Relaxed structures: P-3m1 Ta2C(0001) on P-3m1 SnS2(0001)

4 cells of Ta2C(0001) on 3 of SnS2(0001), with [2-1-10] along [1-100]; the film is strained by +2.3% and +2.3% in the plane and −1.4% along its normal. The learned potential PET-MAD placed the film on the substrate, for up to three pairs of terminations. DFT then relaxed up to 6 Å on each side of the interface, with the rest of the substrate held and the rest of the film rigid, and the same atoms of each slab alone.

The interface (12 C, 24 S, 12 Sn and 24 Ta atoms), relaxed in r2SCAN+rVV10:
72
Lattice="0 6.3461 0 -5.4959 -3.1731 0 0 0 50.4" pbc="T T F"
S -3.662 -2.113 6.954
S -5.494 1.06 6.954
S -1.83 1.06 6.954
Sn -5.494 -3.17 8.418
Sn -3.662 0.003 8.418
Sn -1.83 3.176 8.418
S -1.832 -1.055 9.882
S -3.664 2.118 9.882
S 0 2.118 9.882
S -3.664 -2.115 12.879
S -1.832 1.058 12.879
S 0 4.231 12.879
Sn -3.664 0 14.342
Sn 0 0 14.342
Sn -1.832 3.173 14.342
S -1.832 -1.058 15.806
S -3.664 2.115 15.806
S 0 2.115 15.806
S -3.664 -2.115 18.807
S -1.832 1.058 18.807
S 0 4.231 18.807
Sn -3.664 0 20.271
Sn 0 0 20.271
Sn -1.832 3.173 20.271
S -1.832 -1.058 21.734
S -3.664 2.115 21.734
S 0 2.115 21.734
S -3.65 -2.1 24.674
S -5.479 1.08 24.794
S -1.811 1.075 24.782
Sn -5.435 -3.123 26.222
Sn -3.641 -0.035 26.21
Sn -1.863 3.215 26.212
S -3.777 0.973 29.712
S -1.014 2.551 29.712
S -1.03 5.715 29.709
Ta -1.94 0.965 31.318
Ta -4.679 -0.636 31.352
Ta -4.683 2.563 31.353
Ta -1.957 4.137 31.352
C -0.107 4.139 32.52
C -2.854 -0.619 32.587
C -0.11 0.966 32.587
C -2.854 2.549 32.587
Ta -3.77 0.967 33.766
Ta -1.022 2.555 33.763
Ta -3.772 4.137 33.77
Ta -1.023 5.728 33.766
Ta -4.687 -0.622 36.2
Ta -1.939 0.965 36.2
Ta -4.687 2.551 36.2
Ta -1.939 4.138 36.2
C -2.856 -0.621 37.422
C -0.107 0.965 37.422
C -2.856 2.552 37.422
C -0.107 4.138 37.422
Ta -3.77 0.966 38.645
Ta -1.022 2.552 38.645
Ta -3.77 4.139 38.645
Ta -1.022 5.725 38.645
Ta -4.682 -0.622 41.06
Ta -1.934 0.964 41.06
Ta -4.682 2.551 41.06
Ta -1.934 4.138 41.06
C -2.851 -0.621 42.257
C -0.103 0.965 42.257
C -2.851 2.552 42.257
C -0.103 4.138 42.257
Ta -3.767 0.963 43.476
Ta -1.019 2.55 43.476
Ta -3.767 4.136 43.476
Ta -1.019 5.723 43.476

The strained slab of P-3m1 Ta2C(0001) alone (12 C and 24 Ta atoms), relaxed in r2SCAN+rVV10:
36
Lattice="0 6.3461 0 -5.4959 -3.1731 0 0 0 25.6" pbc="T T F"
Ta -4.684 -0.619 6.723
Ta -1.936 0.967 6.723
Ta -4.684 2.554 6.723
Ta -1.936 4.14 6.724
C -2.852 -0.619 7.908
C -0.104 0.967 7.908
C -2.852 2.554 7.908
C -0.104 4.14 7.908
Ta -3.769 0.965 9.136
Ta -1.021 2.552 9.135
Ta -3.769 4.138 9.135
Ta -1.021 5.725 9.136
Ta -4.681 -0.614 11.577
Ta -1.933 0.972 11.577
Ta -4.681 2.559 11.577
Ta -1.933 4.145 11.577
C -2.849 -0.614 12.799
C -0.101 0.973 12.799
C -2.849 2.559 12.799
C -0.101 4.146 12.799
Ta -3.764 0.973 14.022
Ta -1.016 2.56 14.022
Ta -3.764 4.146 14.022
Ta -1.016 5.733 14.022
Ta -4.676 -0.615 16.438
Ta -1.928 0.972 16.438
Ta -4.676 2.559 16.438
Ta -1.928 4.145 16.438
C -2.845 -0.614 17.634
C -0.097 0.973 17.634
C -2.845 2.559 17.634
C -0.097 4.146 17.634
Ta -3.761 0.971 18.853
Ta -1.013 2.557 18.853
Ta -3.761 4.144 18.853
Ta -1.013 5.73 18.853
